Relaxed structures from a DFT study of the intrinsic stacking fault on (111) in a random zinc-blende GaAs0.75P0.25 alloy

They can include metastable forms and reference structures, such as a clean host or a free molecule. Learned potentials proposed many of the starting structures, and made any amorphous part.

The alloy (54 As, 72 Ga and 18 P atoms), relaxed in r2SCAN:
144
Lattice="11.9064 -6.8742 0 0 13.7483 0 1.9844 1.1457 19.4762" pbc="T T T"
Ga 1.928 8.043 0.348
Ga 0.051 11.493 0.341
Ga 7.938 -2.299 0.391
Ga 11.912 -2.217 0.373
Ga 1.933 1.131 0.364
Ga 9.973 1.123 0.374
Ga 7.947 4.577 0.411
Ga 9.983 7.999 0.358
Ga 3.914 11.413 0.362
Ga 5.969 1.14 0.462
Ga 3.962 4.596 0.482
Ga 5.945 8.001 0.46
As 7.921 -2.29 2.826
As 11.932 -2.276 2.821
As 9.902 1.148 2.825
As 2.007 1.161 2.811
P 5.958 1.169 2.841
As 11.911 4.588 2.792
As 1.998 7.996 2.803
P 5.936 7.983 2.839
As 9.914 8.015 2.802
As 3.979 11.45 2.807
P 3.987 4.594 2.861
As 7.895 4.58 2.857
Ga 11.907 -4.58 3.63
Ga 9.93 -1.151 3.646
Ga 5.944 -1.075 3.614
Ga 4.025 2.333 3.607
Ga 11.914 2.285 3.628
Ga 9.911 5.716 3.638
Ga 4.012 9.137 3.61
Ga 7.876 9.129 3.601
Ga 1.989 12.602 3.635
Ga 7.886 2.273 3.694
Ga 2.043 5.696 3.681
Ga 5.901 5.748 3.689
As 11.914 -4.562 6.081
As 5.96 -1.112 6.075
As 9.939 -1.13 6.093
As 4 2.335 6.078
P 7.914 2.308 6.098
As 11.899 2.276 6.078
P 2.021 5.724 6.079
P 5.932 5.708 6.095
As 9.891 5.702 6.094
As 3.971 9.126 6.067
As 7.923 9.14 6.058
As 1.98 12.598 6.085
Ga 7.943 -2.301 6.883
Ga 11.98 -2.246 6.888
Ga 2.006 1.159 6.885
Ga 5.995 1.188 6.936
Ga 9.864 1.189 6.884
Ga 3.967 4.644 6.929
Ga 7.869 4.558 6.914
Ga 11.896 4.567 6.92
Ga 5.956 7.947 6.882
Ga 1.975 7.954 6.883
Ga 9.922 8.013 6.896
Ga 3.979 11.442 6.887
As 7.934 -2.273 9.339
As 11.955 -2.273 9.348
As 2.01 1.163 9.336
P 5.957 1.186 9.322
As 9.897 1.173 9.344
P 3.982 4.585 9.333
P 7.898 4.57 9.322
As 1.985 7.988 9.35
As 5.96 7.981 9.334
As 9.912 7.997 9.349
As 3.98 11.464 9.339
As 11.877 4.57 9.375
Ga 11.906 -4.58 10.15
Ga 5.953 -1.059 10.124
Ga 4.023 2.331 10.097
Ga 7.88 2.328 10.111
Ga 5.943 5.664 10.12
Ga 3.978 9.151 10.147
Ga 9.941 -1.135 10.153
Ga 11.907 2.271 10.218
Ga 2.064 5.699 10.223
Ga 9.842 5.685 10.177
Ga 7.932 9.172 10.159
Ga 1.978 12.608 10.151
As 11.9 -4.571 12.59
As 5.949 -1.13 12.57
As 9.964 -1.131 12.602
As 3.972 2.311 12.553
As 7.955 2.311 12.556
P 11.911 2.279 12.595
P 1.993 5.743 12.608
As 5.941 5.721 12.573
P 9.915 5.707 12.559
As 3.943 9.136 12.589
As 7.946 9.154 12.601
As 1.958 12.589 12.589
Ga 9.974 3.458 13.339
Ga 9.921 -3.426 13.449
Ga 3.948 0.01 13.4
Ga 7.953 0.011 13.383
Ga 11.967 0.035 13.414
Ga 5.965 3.434 13.398
Ga 1.988 3.491 13.375
Ga 3.929 6.838 13.441
Ga 7.976 6.824 13.366
Ga 11.848 6.855 13.36
Ga 1.936 10.277 13.382
Ga 5.933 10.303 13.39
P 9.931 -3.423 15.822
As 3.966 0.001 15.849
As 7.964 -0.021 15.823
P 11.934 -0.004 15.804
As 5.945 3.448 15.833
As 9.932 3.427 15.791
As 1.976 3.47 15.822
P 3.935 6.874 15.826
As 7.933 6.874 15.811
As 11.887 6.892 15.813
As 1.978 10.276 15.834
As 5.946 10.295 15.832
Ga 7.981 -2.343 16.617
Ga 11.861 -2.252 16.58
Ga 5.975 1.146 16.65
Ga 9.988 1.117 16.592
Ga 3.966 4.649 16.628
Ga 7.947 4.576 16.646
Ga 11.901 4.587 16.631
Ga 5.894 7.974 16.605
Ga 9.907 8.085 16.62
Ga 1.978 1.168 16.665
Ga 1.974 7.959 16.653
Ga 3.961 11.446 16.683
As 11.923 -2.279 19.033
P 1.994 1.141 19.041
As 9.943 1.146 19.046
P 1.988 8.03 19.038
As 7.93 -2.316 19.065
As 5.949 1.138 19.087
As 3.968 4.604 19.073
As 7.93 4.581 19.096
As 11.935 4.587 19.066
As 5.929 8.019 19.063
As 9.93 8.029 19.068
P 3.949 11.45 19.056

The alloy (54 As, 72 Ga and 18 P atoms), relaxed in r2SCAN:
144
Lattice="11.9064 -6.8742 0 0 13.7483 0 -1.9844 1.1457 19.4761" pbc="T T T"
Ga 0.051 11.493 0.344
Ga 9.983 -5.745 0.364
Ga 7.937 -2.3 0.391
Ga 1.928 1.133 0.363
Ga 9.973 1.119 0.369
Ga 7.943 4.578 0.408
Ga 0.003 4.655 0.373
Ga 1.926 8.041 0.354
Ga 3.91 11.414 0.361
Ga 5.962 1.139 0.461
Ga 3.954 4.596 0.484
Ga 5.942 8.003 0.456
As 9.919 -5.726 2.809
As 3.978 -2.297 2.805
As 7.927 -2.293 2.826
As 9.909 1.141 2.818
As 2.005 1.164 2.81
P 5.953 1.166 2.838
As 0.026 4.596 2.823
As 1.998 7.993 2.811
P 5.937 7.985 2.834
As 0.012 11.464 2.795
P 3.98 4.593 2.864
As 7.896 4.582 2.852
Ga 1.995 -1.137 3.64
Ga 5.949 -1.082 3.607
Ga 0.007 2.299 3.648
Ga 4.019 2.332 3.611
Ga 9.913 5.72 3.63
Ga 4.015 9.139 3.607
Ga 7.874 9.128 3.604
Ga 0.005 9.161 3.63
Ga 9.935 -1.155 3.651
Ga 7.891 2.268 3.668
Ga 2.036 5.692 3.697
Ga 5.895 5.75 3.676
As 1.989 -1.135 6.093
As 5.967 -1.122 6.066
As 9.943 -1.134 6.102
As 0.017 2.319 6.106
As 3.991 2.332 6.083
P 7.92 2.3 6.063
P 2.008 5.716 6.1
P 5.924 5.709 6.077
As 9.89 5.707 6.082
As -0.015 9.149 6.079
As 3.977 9.13 6.064
As 7.918 9.139 6.063
Ga 7.948 -2.303 6.893
Ga 2.008 1.163 6.944
Ga 6.004 1.186 6.89
Ga 9.852 1.183 6.887
Ga 7.86 4.545 6.857
Ga 3.97 4.643 6.929
Ga 5.953 7.938 6.887
Ga 1.979 7.961 6.867
Ga 9.921 8.017 6.89
Ga -0.005 11.45 6.899
Ga 3.985 11.446 6.89
Ga 0.058 4.628 6.953
As 9.942 -5.712 9.34
As 3.97 -2.273 9.343
P 1.991 1.184 9.328
As 5.949 1.168 9.347
P 0.028 4.585 9.348
P 3.946 4.586 9.331
As 7.894 4.564 9.334
As 1.986 7.987 9.325
As 5.942 7.981 9.344
As 0.007 11.472 9.347
As 7.973 -2.289 9.352
As 9.909 1.135 9.353
Ga 1.986 -1.06 10.129
Ga 0.055 2.327 10.102
Ga 3.923 2.331 10.093
Ga 1.985 5.673 10.127
Ga 9.898 5.728 10.138
Ga 0.005 9.157 10.147
Ga 9.996 -1.171 10.2
Ga 5.974 -1.138 10.163
Ga 7.935 2.284 10.234
Ga 5.883 5.682 10.194
Ga 3.964 9.166 10.151
Ga 7.928 9.157 10.155
As 3.99 2.312 12.544
As 7.928 -4.575 12.594
As 1.981 -1.132 12.573
As 5.993 -1.13 12.609
P 9.929 -1.129 12.592
As 0.001 2.309 12.555
P 7.941 2.286 12.606
As 1.976 5.724 12.577
P 5.951 5.706 12.57
As 9.888 5.711 12.58
As -0.026 9.136 12.589
As 3.978 9.153 12.596
Ga 6.003 3.458 13.348
Ga 9.923 -3.38 13.368
Ga 3.983 0.015 13.382
Ga 8 0.037 13.412
Ga 1.999 3.433 13.392
Ga 9.876 3.405 13.387
Ga -0.041 6.838 13.436
Ga 4.011 6.826 13.37
Ga 7.882 6.854 13.369
Ga 1.966 10.3 13.389
Ga -0.026 13.753 13.395
Ga 5.951 -3.426 13.451
P 5.966 -3.423 15.822
As 9.917 -3.403 15.816
As 3.998 -0.02 15.822
P 7.969 -0.003 15.803
As 1.981 3.448 15.827
As 5.965 3.427 15.798
As 9.921 3.402 15.837
P -0.031 6.873 15.821
As 3.969 6.875 15.815
As 7.923 6.892 15.82
As 1.982 10.294 15.832
As -0.002 13.747 15.845
Ga 7.895 -2.251 16.578
Ga 2.006 1.146 16.646
Ga 6.021 1.116 16.593
Ga -0.001 4.649 16.622
Ga 3.978 4.577 16.648
Ga 7.936 4.586 16.635
Ga 1.927 7.974 16.605
Ga 5.942 8.087 16.623
Ga 4.015 11.407 16.616
Ga 9.918 -5.705 16.666
Ga 9.915 1.083 16.652
Ga -0.004 11.445 16.685
P 9.928 -5.733 19.042
As 7.952 -2.279 19.03
As 5.969 1.145 19.047
P 9.925 1.154 19.037
As 1.973 1.138 19.083
As -0.005 4.603 19.069
As 3.954 4.582 19.098
As 7.963 4.586 19.07
As 1.956 8.019 19.064
As 5.96 8.032 19.07
P -0.023 11.448 19.058
As 3.957 11.435 19.065

The alloy (54 As, 72 Ga and 18 P atoms), relaxed in r2SCAN:
144
Lattice="11.9064 -6.8742 0 0 13.7483 0 0 -2.2914 19.4763" pbc="T T T"
Ga 0.053 11.492 0.348
Ga 9.983 -5.748 0.358
Ga 7.935 -2.3 0.395
Ga 1.931 1.128 0.36
Ga 9.973 1.119 0.369
Ga 7.947 4.573 0.409
Ga 0.003 4.652 0.371
Ga 1.928 8.042 0.353
Ga 3.912 11.413 0.364
Ga 5.965 1.133 0.46
Ga 3.958 4.589 0.484
Ga 5.942 8.003 0.457
As 9.919 -5.726 2.802
As 3.978 -2.293 2.811
As 7.918 -2.289 2.831
As 9.903 1.146 2.819
As 2.007 1.158 2.806
P 5.953 1.161 2.839
As 0.022 4.595 2.818
As 1.999 8.002 2.808
P 5.936 7.993 2.834
As 0.014 11.466 2.8
P 3.983 4.589 2.863
As 7.899 4.578 2.853
Ga 7.879 -4.618 3.604
Ga 9.929 -1.152 3.644
Ga 5.941 -1.079 3.63
Ga 0.01 2.292 3.636
Ga 4.021 2.323 3.61
Ga 9.915 5.723 3.63
Ga 4.015 9.147 3.616
Ga 0.002 9.161 3.631
Ga 1.998 -1.138 3.653
Ga 7.883 2.264 3.68
Ga 2.035 5.699 3.673
Ga 5.902 5.756 3.664
As 7.928 -4.608 6.062
As 1.993 -1.136 6.11
As 5.956 -1.116 6.097
As 9.935 -1.132 6.091
As 0.022 2.308 6.091
As 3.992 2.316 6.083
P 7.907 2.293 6.079
As 11.887 2.275 6.081
P 2.006 5.725 6.067
P 5.934 5.72 6.058
As 9.894 5.713 6.081
As 3.975 9.141 6.077
Ga 7.865 4.549 6.844
Ga 9.933 -5.726 6.901
Ga 3.979 -2.301 6.947
Ga 7.946 -2.304 6.894
Ga 9.848 1.18 6.89
Ga 0.061 4.622 6.892
Ga 3.971 4.644 6.854
Ga 11.899 4.575 6.901
Ga 5.958 7.948 6.882
Ga 1.977 7.959 6.865
Ga 2.003 1.164 6.963
Ga 5.994 1.188 6.953
P 3.971 -2.264 9.33
P 5.936 1.143 9.346
As 3.973 4.568 9.316
As 7.91 4.553 9.316
As 1.988 8.023 9.323
As 5.952 8.028 9.337
As 0.017 11.471 9.347
As 9.961 -5.719 9.357
As 7.926 -2.282 9.35
P 2.008 1.14 9.355
As 9.877 1.142 9.356
As 0.016 4.571 9.356
Ga 2.038 -1.117 10.108
Ga 5.905 -1.115 10.099
Ga 3.969 2.243 10.107
Ga 11.891 2.289 10.142
Ga 9.903 5.72 10.143
Ga 3.965 9.238 10.119
Ga 7.954 -4.584 10.166
Ga 9.926 -1.157 10.211
Ga 0.079 2.266 10.208
Ga 7.864 2.26 10.199
Ga 2.001 5.725 10.166
Ga 5.947 5.731 10.164
As 5.973 -1.127 12.547
As 7.976 -4.571 12.611
P 9.928 -1.154 12.591
As 1.986 -1.131 12.559
P 0.007 2.308 12.598
As 3.959 2.291 12.565
P 7.935 2.275 12.573
As 11.878 2.272 12.583
As 1.962 5.701 12.602
As 5.963 5.714 12.605
As 9.909 5.734 12.586
As 3.964 9.174 12.567
Ga 7.99 0.021 13.339
Ga 11.904 -6.82 13.366
Ga 5.965 -3.425 13.38
Ga 9.982 -3.399 13.409
Ga 3.983 0.001 13.387
Ga 11.858 -0.034 13.386
Ga 1.945 3.4 13.438
Ga 5.992 3.388 13.374
Ga 9.869 3.418 13.367
Ga 3.953 6.865 13.398
Ga 1.963 10.314 13.398
Ga 7.937 6.883 13.455
As 11.897 -6.838 15.815
As 5.98 -3.454 15.82
P 9.951 -3.437 15.801
As 3.963 0.016 15.824
As 7.95 -0.007 15.792
As 11.903 -0.033 15.837
P 1.953 3.439 15.824
As 5.95 3.44 15.818
As 9.906 3.458 15.819
As 3.965 6.86 15.84
P 7.948 6.89 15.826
As 1.982 10.313 15.847
Ga 9.877 -5.685 16.578
Ga 3.99 -2.288 16.643
Ga 8.004 -2.319 16.59
Ga 5.963 1.14 16.647
Ga 1.982 1.212 16.622
Ga 9.92 1.152 16.634
Ga 3.91 4.538 16.61
Ga 7.925 4.65 16.625
Ga 5.999 7.973 16.619
Ga 11.898 -2.351 16.653
Ga 11.902 4.608 16.665
Ga 1.979 8.011 16.686
As 9.935 -5.717 19.03
As 7.956 -2.295 19.044
P 0.004 4.589 19.038
P 0.008 11.449 19.041
As 3.961 -2.303 19.081
As 5.943 1.138 19.097
As 9.952 1.147 19.069
As 1.981 1.161 19.068
As 3.942 4.577 19.068
As 7.944 4.589 19.072
P 1.964 8.011 19.059
As 5.943 7.996 19.066

The alloy (54 As, 72 Ga and 18 P atoms), relaxed in r2SCAN:
144
Lattice="11.9064 -6.8742 0 0 13.7483 0 -1.9844 1.1457 19.4761" pbc="T T T"
Ga 0.056 11.493 0.349
Ga 9.986 -5.746 0.361
Ga 7.933 -2.301 0.397
Ga 1.933 1.132 0.371
Ga 9.974 1.122 0.377
Ga 7.949 4.576 0.409
Ga 0.004 4.655 0.372
Ga 1.928 8.038 0.351
Ga 3.914 11.41 0.363
Ga 5.964 1.138 0.467
Ga 3.958 4.59 0.489
Ga 5.945 7.999 0.461
As 9.914 -5.725 2.807
As 7.912 -2.289 2.832
As 2.004 1.166 2.819
P 5.952 1.17 2.846
As 9.903 1.15 2.827
As 0.019 4.6 2.821
As 1.997 7.991 2.807
P 5.936 7.982 2.84
As 3.978 11.448 2.808
As 0.013 11.465 2.802
P 3.983 4.59 2.869
As 7.9 4.582 2.853
Ga 9.921 -1.151 3.637
Ga 2 -1.138 3.639
Ga 5.936 -1.073 3.617
Ga 0 2.302 3.636
Ga 4.021 2.33 3.62
Ga 9.915 5.722 3.627
Ga 4.012 9.135 3.604
Ga 7.873 9.131 3.602
Ga 0.01 9.158 3.627
Ga 7.885 2.274 3.679
Ga 2.037 5.69 3.681
Ga 5.904 5.744 3.674
As 3.972 9.12 6.049
As 7.922 9.143 6.048
As 1.997 -1.139 6.078
As 5.956 -1.112 6.067
As 9.924 -1.127 6.071
As 0.012 2.318 6.078
As 3.998 2.325 6.085
P 7.914 2.306 6.067
P 2.015 5.715 6.066
P 5.937 5.701 6.062
As 9.895 5.711 6.065
As -0.007 9.146 6.065
Ga 5.945 -3.432 6.861
Ga 9.903 -3.429 6.886
Ga 3.974 0.024 6.943
Ga 7.942 0.076 6.883
Ga 9.867 3.392 6.858
Ga 2.002 3.494 6.913
Ga 6.009 3.469 6.915
Ga 0.064 6.83 6.855
Ga 3.982 6.797 6.858
Ga 7.863 6.836 6.858
Ga 1.988 10.298 6.873
Ga -0.012 13.751 6.876
As 5.94 -3.413 9.313
As 9.929 -3.421 9.344
As 0.026 0.017 9.321
P 3.974 0.036 9.327
As 7.92 0.035 9.347
P 2.017 3.433 9.304
P 5.954 3.433 9.325
As 9.891 3.422 9.321
As 0.011 6.842 9.318
As 3.979 6.823 9.322
As 7.911 6.854 9.32
As 1.997 10.319 9.325
Ga 2.046 -1.107 10.119
Ga 5.903 -1.101 10.132
Ga 0.066 2.33 10.111
Ga 3.98 2.304 10.064
Ga 1.988 5.658 10.135
Ga 9.931 5.733 10.127
Ga 3.977 9.14 10.139
Ga -0.001 9.152 10.133
Ga 7.925 9.168 10.143
Ga 9.908 -1.123 10.213
Ga 7.878 2.326 10.201
Ga 5.954 5.654 10.184
As 4 2.307 12.535
As 7.927 -4.573 12.594
As 1.992 -1.144 12.576
As 5.98 -1.128 12.595
P 9.908 -1.116 12.611
As 0.003 2.312 12.569
P 7.929 2.295 12.594
As 1.972 5.721 12.591
P 5.966 5.703 12.574
As 9.898 5.715 12.58
As -0.031 9.136 12.588
As 3.98 9.143 12.595
Ga 5.947 -3.424 13.447
Ga 9.918 -3.374 13.374
Ga 3.983 0.015 13.394
Ga 7.979 0.049 13.415
Ga 2.008 3.428 13.393
Ga 9.869 3.407 13.382
Ga 6.003 3.459 13.36
Ga -0.05 6.84 13.442
Ga 4.018 6.818 13.37
Ga 7.89 6.856 13.376
Ga 1.967 10.291 13.395
Ga -0.015 13.751 13.397
P 5.962 -3.419 15.82
As 9.912 -3.4 15.822
As 3.995 -0.017 15.832
P 7.957 0.003 15.806
As 1.983 3.447 15.83
As 5.963 3.429 15.808
As 9.916 3.403 15.833
P -0.035 6.875 15.827
As 3.97 6.874 15.815
As 7.925 6.895 15.825
As 1.979 10.29 15.836
As 0 13.747 15.848
Ga 7.89 -2.246 16.58
Ga 6.016 1.119 16.605
Ga 0 4.648 16.623
Ga 7.937 4.588 16.638
Ga 1.927 7.97 16.608
Ga 5.942 8.089 16.623
Ga 4.012 11.406 16.617
Ga 9.921 -5.703 16.669
Ga 2.004 1.147 16.654
Ga 9.909 1.085 16.653
Ga 3.977 4.578 16.654
Ga -0.006 11.444 16.685
P 9.935 -5.734 19.046
As 7.951 -2.278 19.032
P 9.924 1.154 19.037
As 1.977 1.135 19.091
As 5.972 1.145 19.057
As -0.001 4.601 19.071
As 3.96 4.579 19.103
As 7.97 4.586 19.072
As 1.961 8.013 19.067
As 5.964 8.029 19.07
P -0.019 11.445 19.058
As 3.96 11.429 19.066

The alloy (54 As, 72 Ga and 18 P atoms), relaxed in r2SCAN:
144
Lattice="11.9064 -6.8742 0 0 13.7483 0 0 -2.2914 19.4762" pbc="T T T"
Ga 0.055 11.495 0.347
Ga 9.984 -5.744 0.361
Ga 7.932 -2.296 0.393
Ga 1.932 1.133 0.369
Ga 9.972 1.123 0.375
Ga 7.949 4.578 0.411
Ga 0.002 4.657 0.374
Ga 1.926 8.04 0.357
Ga 3.912 11.415 0.362
Ga 5.963 1.14 0.466
Ga 3.958 4.591 0.49
Ga 5.945 8.002 0.464
As 9.916 -5.728 2.806
As 3.977 -2.3 2.808
As 7.914 -2.29 2.829
As 9.904 1.144 2.826
As 2.006 1.162 2.816
P 5.953 1.166 2.845
As 0.019 4.596 2.822
As 1.998 7.987 2.812
P 5.939 7.98 2.842
As 0.015 11.461 2.8
P 3.985 4.586 2.869
As 7.904 4.579 2.855
Ga 7.876 -4.616 3.6
Ga 9.923 -1.155 3.642
Ga 1.998 -1.139 3.641
Ga 5.937 -1.076 3.617
Ga 0.002 2.298 3.634
Ga 4.02 2.328 3.618
Ga 9.92 5.721 3.628
Ga 4.014 9.135 3.602
Ga 0.009 9.155 3.627
Ga 7.887 2.271 3.677
Ga 2.036 5.684 3.683
Ga 5.906 5.741 3.674
As 7.926 -4.6 6.046
As 3.972 9.124 6.045
As 1.991 -1.133 6.081
As 5.954 -1.114 6.068
As 9.925 -1.131 6.077
As 0.012 2.317 6.076
As 3.991 2.326 6.083
P 7.915 2.305 6.064
As 11.896 2.273 6.064
P 2.011 5.71 6.069
P 5.937 5.701 6.061
As 9.901 5.716 6.067
Ga 3.977 6.799 6.847
Ga 7.867 6.84 6.846
Ga 11.894 -6.861 6.897
Ga 5.947 -3.436 6.865
Ga 9.911 -3.435 6.894
Ga 3.971 0.027 6.939
Ga 7.943 0.075 6.881
Ga 9.866 3.397 6.856
Ga 1.994 3.489 6.924
Ga 6.005 3.463 6.906
Ga 0.065 6.832 6.859
Ga 1.986 10.301 6.866
As 5.947 -3.423 9.319
As 0.025 0.035 9.35
P 3.969 0.042 9.321
As 7.923 0.034 9.342
P 2.004 3.424 9.321
P 5.946 3.425 9.314
As 9.891 3.43 9.319
As 0.015 6.842 9.322
As 3.97 6.823 9.306
As 7.917 6.859 9.303
As 1.995 10.323 9.316
As 9.942 -3.434 9.355
Ga 2.047 -1.107 10.119
Ga 5.896 -1.101 10.109
Ga 3.971 2.307 10.076
Ga 11.905 2.284 10.129
Ga 1.993 5.648 10.134
Ga 5.955 5.655 10.131
Ga 9.927 5.74 10.132
Ga 3.969 9.134 10.128
Ga 7.939 -4.589 10.154
Ga 9.911 -1.136 10.201
Ga 0.067 2.338 10.199
Ga 7.876 2.332 10.188
As 7.975 -4.573 12.61
As 1.988 -1.132 12.574
As 5.973 -1.129 12.563
P 9.922 -1.146 12.593
P 0.006 2.326 12.602
As 3.959 2.301 12.554
P 7.937 2.291 12.576
As 11.876 2.275 12.582
As 1.956 5.688 12.588
As 5.964 5.704 12.59
As 9.917 5.743 12.587
As 3.964 9.151 12.583
Ga 7.989 0.032 13.342
Ga 5.963 -3.433 13.388
Ga 9.978 -3.392 13.415
Ga 3.984 0.009 13.388
Ga 11.859 -0.034 13.383
Ga 0.001 0.067 13.369
Ga 5.991 3.389 13.383
Ga 9.871 3.427 13.375
Ga 3.951 6.843 13.4
Ga 1.964 10.307 13.403
Ga 1.946 3.402 13.45
Ga 7.934 6.879 13.45
As 11.897 -6.835 15.818
As 5.979 -3.459 15.827
P 9.947 -3.436 15.805
As 3.963 0.019 15.826
As 7.951 -0.004 15.795
As 11.904 -0.036 15.834
P 1.953 3.436 15.833
As 5.95 3.437 15.824
As 9.91 3.459 15.825
As 3.964 6.847 15.841
P 7.946 6.887 15.822
As 1.983 10.309 15.851
Ga 9.874 -5.685 16.579
Ga 3.99 -2.286 16.645
Ga 8.001 -2.316 16.594
Ga 1.982 1.212 16.63
Ga 9.922 1.151 16.635
Ga 3.911 4.532 16.62
Ga 7.926 4.649 16.626
Ga 5.997 7.967 16.619
Ga 11.896 -2.352 16.654
Ga 5.964 1.139 16.653
Ga 11.905 4.611 16.668
Ga 1.98 8.006 16.687
As 9.933 -5.712 19.032
As 7.953 -2.288 19.048
P 0.001 4.594 19.039
P 0.01 11.456 19.045
As 3.96 -2.297 19.084
As 5.943 1.145 19.102
As 1.98 1.167 19.075
As 9.953 1.152 19.07
As 3.943 4.579 19.076
As 7.947 4.595 19.072
P 1.964 8.01 19.06
As 5.942 7.995 19.068

The alloy (54 As, 72 Ga and 18 P atoms), relaxed in r2SCAN:
144
Lattice="11.9064 -6.8742 0 0 13.7483 0 1.9844 1.1457 19.4762" pbc="T T T"
Ga 7.932 -2.299 0.398
Ga 11.907 -2.22 0.374
Ga 1.931 1.13 0.372
Ga 9.97 1.122 0.372
Ga 7.946 4.576 0.405
Ga 1.926 8.038 0.352
Ga 9.983 8.003 0.366
Ga 3.91 11.409 0.363
Ga 0.053 11.491 0.351
Ga 5.963 1.14 0.469
Ga 3.959 4.591 0.489
Ga 5.942 7.999 0.458
As 7.919 -2.287 2.835
As 11.929 -2.276 2.822
As 9.907 1.15 2.822
As 2.008 1.162 2.818
P 5.957 1.172 2.848
As 7.903 4.583 2.85
As 11.923 4.589 2.803
As 2 7.99 2.808
P 5.937 7.984 2.836
As 9.919 8.025 2.811
As 3.978 11.447 2.807
P 3.988 4.591 2.869
Ga 11.914 -4.575 3.64
Ga 5.936 -1.075 3.612
Ga 9.93 -1.148 3.642
Ga 4.02 2.33 3.617
Ga 11.918 2.282 3.626
Ga 9.918 5.722 3.624
Ga 4.013 9.136 3.607
Ga 7.872 9.131 3.599
Ga 2 12.608 3.644
Ga 7.892 2.277 3.679
Ga 2.038 5.688 3.678
Ga 5.908 5.748 3.674
As 7.917 9.139 6.044
As 11.924 -4.558 6.084
As 5.948 -1.118 6.06
As 9.933 -1.124 6.076
As 3.986 2.326 6.08
P 7.921 2.31 6.066
As 11.899 2.271 6.065
P 2.011 5.714 6.063
P 5.937 5.706 6.062
As 9.897 5.711 6.063
As 3.967 9.121 6.053
As 1.99 12.608 6.085
Ga 9.902 -3.437 6.867
Ga 3.969 0.026 6.937
Ga 11.983 -0.035 6.871
Ga 7.936 0.071 6.861
Ga 9.879 3.399 6.867
Ga 1.999 3.504 6.932
Ga 6 3.467 6.89
Ga 3.972 6.796 6.852
Ga 7.872 6.834 6.862
Ga 11.889 6.876 6.89
Ga 1.981 10.296 6.882
Ga 5.943 10.312 6.866
As 9.929 -3.433 9.317
P 3.966 0.04 9.319
As 7.912 0.027 9.315
As 11.941 -0.019 9.341
P 5.937 3.431 9.29
As 9.914 3.434 9.335
P 2.013 3.45 9.332
As 3.959 6.82 9.314
As 7.925 6.85 9.326
As 11.926 6.893 9.34
As 1.989 10.316 9.337
As 5.94 10.327 9.321
Ga 11.967 -4.535 10.118
Ga 5.891 -1.101 10.114
Ga 9.914 -1.131 10.142
Ga 3.975 2.304 10.068
Ga 7.873 2.332 10.12
Ga 5.943 5.654 10.128
Ga 3.97 9.128 10.135
Ga 7.936 9.165 10.146
Ga 2.045 12.641 10.12
Ga 11.91 2.281 10.205
Ga 1.995 5.665 10.214
Ga 9.936 5.735 10.189
As 3.963 2.305 12.543
As 11.91 -4.56 12.578
As 5.938 -1.143 12.574
As 9.954 -1.126 12.602
As 7.955 2.313 12.57
P 11.91 2.284 12.596
P 1.977 5.739 12.612
As 5.942 5.719 12.586
P 9.94 5.719 12.577
As 3.943 9.124 12.589
As 7.949 9.152 12.6
As 1.971 12.592 12.576
Ga 9.979 3.464 13.347
Ga 9.925 -3.423 13.445
Ga 3.949 0.009 13.411
Ga 7.942 0.009 13.385
Ga 11.959 0.039 13.42
Ga 5.957 3.429 13.398
Ga 1.988 3.492 13.388
Ga 3.921 6.83 13.442
Ga 7.985 6.824 13.37
Ga 11.87 6.869 13.365
Ga 1.941 10.279 13.378
Ga 5.931 10.293 13.397
P 9.935 -3.422 15.818
As 7.962 -0.022 15.825
P 11.931 0 15.809
As 5.943 3.447 15.834
As 9.936 3.43 15.798
As 1.979 3.472 15.832
P 3.934 6.872 15.827
As 7.938 6.875 15.815
As 11.899 6.899 15.818
As 1.982 10.278 15.83
As 5.948 10.291 15.838
As 3.968 0.003 15.858
Ga 7.984 -2.344 16.618
Ga 11.86 -2.249 16.583
Ga 9.984 1.118 16.596
Ga 3.967 4.65 16.634
Ga 7.946 4.576 16.646
Ga 11.907 4.591 16.632
Ga 5.894 7.97 16.608
Ga 9.913 8.087 16.621
Ga 5.976 1.146 16.656
Ga 1.983 1.171 16.679
Ga 1.973 7.961 16.653
Ga 3.963 11.445 16.686
As 11.916 -2.279 19.035
P 1.984 8.028 19.038
As 7.926 -2.319 19.066
P 1.992 1.139 19.053
As 5.945 1.135 19.093
As 9.936 1.145 19.051
As 3.964 4.601 19.079
As 7.925 4.578 19.096
As 11.936 4.587 19.067
As 5.925 8.012 19.066
As 9.93 8.03 19.069
P 3.945 11.445 19.058
